Relaxed structures: Amm2 BaTiO3(010) on I4/mmm Bi2O2Se(103)

3 cells of BaTiO3(010) on 2 of Bi2O2Se(103), with [100] along [010]; the film is strained by −0.9% and −2.2% in the plane and +1.5% along its normal. The learned potential PET-MAD placed the film on the substrate, for up to three pairs of terminations. DFT then relaxed up to 6 Å on each side of the interface, with the rest of the substrate held and the rest of the film rigid, and the same atoms of each slab alone.

The strained slab of Amm2 BaTiO3(010) alone (21 Ba, 63 O and 21 Ti atoms), relaxed in r2SCAN+rVV10:
105
Lattice="3.8845 0 0 0 16.8887 0 0 0 33.6" pbc="T T F"
O 3.674 0.001 7.007
O 3.674 5.631 7.006
O 3.674 11.261 7.006
Ba 1.731 1.383 8.079
O 1.732 4.013 8.149
Ba 1.731 7.013 8.08
O 1.732 9.643 8.149
Ba 1.732 12.642 8.08
O 1.732 15.272 8.149
Ti 3.674 4.415 8.248
Ti 3.674 10.045 8.248
Ti 3.674 15.674 8.249
O 3.674 2.66 9.59
O 3.674 8.29 9.59
O 3.674 13.92 9.59
O 3.674 5.535 9.673
O 3.674 11.165 9.673
O 3.674 16.794 9.674
O 1.732 1.312 11.04
Ti 3.672 1.485 11.033
O 1.732 6.942 11.04
Ti 3.672 7.115 11.033
O 1.732 12.572 11.04
Ti 3.672 12.744 11.033
Ba 1.731 4.197 11.078
Ba 1.731 9.827 11.078
Ba 1.731 15.457 11.078
O 3.674 2.731 12.433
O 3.674 8.361 12.433
O 3.674 13.991 12.433
O 3.674 5.54 12.537
O 3.674 11.17 12.537
O 3.674 16.8 12.537
Ba 1.731 1.397 13.922
O 1.732 4.121 13.921
Ti 3.673 4.299 13.923
Ba 1.731 7.027 13.922
O 1.732 9.75 13.921
Ti 3.673 9.929 13.923
Ba 1.731 12.657 13.922
O 1.732 15.38 13.921
Ti 3.673 15.559 13.923
O 3.675 5.506 15.335
O 3.675 11.136 15.335
O 3.675 16.766 15.335
O 3.672 2.693 15.383
O 3.672 8.323 15.383
O 3.672 13.952 15.383
O 1.732 1.306 16.797
Ti 3.673 1.485 16.799
Ba 1.731 4.212 16.799
O 1.732 6.935 16.797
Ti 3.673 7.114 16.799
Ba 1.731 9.842 16.799
O 1.732 12.565 16.797
Ti 3.673 12.744 16.799
Ba 1.731 15.471 16.799
O 3.675 2.692 18.212
O 3.675 8.321 18.212
O 3.675 13.951 18.212
O 3.672 5.508 18.26
O 3.672 11.138 18.26
O 3.672 16.767 18.26
Ba 1.731 1.397 19.675
O 1.732 4.121 19.674
Ti 3.673 4.299 19.676
Ba 1.731 7.027 19.675
O 1.732 9.75 19.674
Ti 3.673 9.929 19.676
Ba 1.731 12.657 19.675
O 1.732 15.38 19.674
Ti 3.673 15.559 19.676
O 3.672 2.693 21.137
O 3.675 5.506 21.089
O 3.672 8.323 21.137
O 3.675 11.136 21.089
O 3.672 13.952 21.137
O 3.675 16.766 21.089
Ba 1.732 4.185 22.511
Ba 1.732 9.815 22.511
Ba 1.732 15.444 22.511
O 1.731 1.297 22.555
Ti 3.675 1.473 22.568
O 1.731 6.927 22.555
Ti 3.675 7.103 22.568
O 1.731 12.556 22.555
Ti 3.675 12.732 22.568
O 3.672 5.526 23.933
O 3.672 11.155 23.933
O 3.672 16.785 23.933
O 3.674 2.648 24.003
O 3.674 8.277 24.003
O 3.674 13.907 24.003
Ti 3.674 4.403 25.349
Ti 3.674 10.032 25.349
Ti 3.674 15.662 25.349
Ba 1.733 1.373 25.539
O 1.732 3.997 25.458
Ba 1.733 7.003 25.539
O 1.732 9.626 25.458
Ba 1.733 12.632 25.539
O 1.732 15.256 25.458
O 3.675 5.607 26.604
O 3.675 11.237 26.604
O 3.675 16.867 26.604
